Relaxed surfaces of Sr3NOF (Pnma)

Miller indices refer to the conventional cell with roughly a = 7.4 Å, b = 3.7 Å, c = 15.8 Å. A slab's termination, or an adsorbate's site, needn't be the most stable one. Unless it was free, the lattice is the bulk crystal's, which may come from another functional.

A (210) slab (16 F, 16 N, 16 O and 48 Sr atoms), relaxed in r2SCAN:
96
Lattice="10.5298 0 0 0 15.7659 0 0 0 23.5132" pbc="T T F"
Sr 10.407 1.436 7.745
Sr 5.142 6.447 7.745
Sr 2.484 9.184 7.658
Sr 7.749 14.465 7.658
F 5.308 9.125 7.843
F 0.043 14.524 7.843
F 2.553 1.345 7.87
Sr 5.415 1.281 7.875
Sr 7.902 3.841 7.94
Sr 2.637 4.042 7.94
F 7.818 6.538 7.87
Sr 0.151 6.602 7.875
N 0.027 9.232 7.91
Sr 8.054 9.33 7.867
Sr 0.042 11.721 7.913
Sr 5.307 11.928 7.913
Sr 2.789 14.319 7.867
N 5.292 14.417 7.91
N 8.001 1.301 7.962
O 0.025 3.849 7.981
O 5.29 4.034 7.981
N 2.736 6.582 7.962
O 2.69 11.764 7.966
O 7.954 11.885 7.966
F 0.017 1.297 10.316
F 5.282 6.586 10.316
Sr 7.825 1.356 10.396
O 7.918 3.907 10.421
O 2.653 3.976 10.421
Sr 2.56 6.527 10.396
F 2.671 9.188 10.404
N 7.865 9.215 10.364
Sr 10.448 9.168 10.369
O 0.022 11.848 10.413
O 5.287 11.801 10.413
N 2.6 14.434 10.364
Sr 5.184 14.481 10.369
F 7.936 14.461 10.404
Sr 2.758 1.278 10.524
N 5.334 1.326 10.499
Sr 5.277 3.845 10.476
Sr 0.012 4.038 10.476
N 0.069 6.557 10.499
Sr 8.022 6.605 10.524
Sr 5.371 9.272 10.482
Sr 7.923 11.748 10.455
Sr 2.658 11.901 10.455
Sr 0.106 14.377 10.482
Sr 5.176 1.389 13.031
Sr 10.441 6.494 13.031
N 5.213 9.209 13.014
Sr 7.789 9.16 12.989
Sr 5.269 11.728 13.038
Sr 0.004 11.92 13.038
N 10.478 14.44 13.014
Sr 2.524 14.488 12.989
Sr 0.098 1.285 13.144
N 2.681 1.332 13.149
F 7.876 1.305 13.109
Sr 2.624 3.865 13.058
O 5.259 3.918 13.101
Sr 7.889 4.018 13.058
O 10.524 3.965 13.101
F 2.611 6.578 13.109
Sr 5.363 6.598 13.144
N 7.946 6.551 13.149
Sr 2.721 9.239 13.118
O 2.629 11.79 13.093
O 7.893 11.859 13.093
Sr 7.986 14.41 13.118
F 0 9.18 13.197
F 5.265 14.469 13.197
O 7.857 3.881 15.547
O 2.592 4.002 15.547
O 10.522 11.732 15.532
O 5.257 11.916 15.532
N 10.519 1.349 15.603
Sr 2.493 1.447 15.647
Sr 10.505 3.838 15.601
Sr 5.24 4.045 15.601
Sr 7.757 6.436 15.647
N 5.254 6.534 15.603
N 2.546 9.184 15.551
Sr 5.131 9.164 15.638
F 7.993 9.228 15.643
Sr 2.645 11.724 15.573
Sr 7.91 11.925 15.573
F 2.728 14.421 15.643
N 7.811 14.465 15.551
Sr 10.396 14.485 15.638
F 5.238 1.242 15.67
F 10.503 6.641 15.67
Sr 0.14 9.319 15.768
Sr 5.405 14.33 15.768
Sr 8.063 1.301 15.856
Sr 2.798 6.582 15.856

A (001) slab (8 F, 8 N, 8 O and 24 Sr atoms), relaxed in r2SCAN with the first 24 atoms held:
48
Lattice="3.7288 0 0 0 7.4338 0 0 0 44.3406" pbc="T T F"
N 2.797 2.704 15.614
Sr 0.932 4.494 15.583
F 2.797 6.517 15.599
Sr 0.932 1.032 15.685
Sr 2.797 2.779 18.139
O 0.932 0.915 18.213
O 0.932 4.632 18.245
Sr 2.797 6.496 18.319
Sr 0.932 4.749 20.773
N 2.797 6.421 20.843
Sr 0.932 0.777 20.875
F 2.797 2.8 20.859
N 0.932 1.013 23.497
F 0.932 4.634 23.482
Sr 2.797 6.657 23.466
Sr 2.797 2.685 23.568
Sr 0.932 0.938 26.022
O 2.797 2.802 26.096
O 2.797 6.519 26.128
Sr 0.932 4.655 26.202
F 0.932 0.917 28.742
N 0.932 4.73 28.726
Sr 2.797 6.402 28.656
Sr 2.797 2.94 28.758
Sr 2.797 2.625 7.773
F 0.932 4.656 7.8
Sr 2.797 6.677 7.787
N 0.932 0.934 7.874
Sr 0.932 0.949 10.301
O 2.797 2.802 10.309
O 2.797 6.506 10.332
Sr 0.932 4.636 10.411
Sr 2.797 6.387 12.879
F 0.932 0.907 12.995
Sr 2.797 2.94 12.996
N 0.932 4.723 12.961
Sr 0.932 4.493 31.345
F 2.797 6.527 31.346
N 2.797 2.711 31.379
Sr 0.932 1.047 31.462
Sr 2.797 2.798 33.93
O 0.932 0.928 34.009
O 0.932 4.632 34.031
Sr 2.797 6.485 34.039
F 2.797 2.778 36.541
N 2.797 6.5 36.467
Sr 0.932 0.757 36.553
Sr 0.932 4.809 36.568
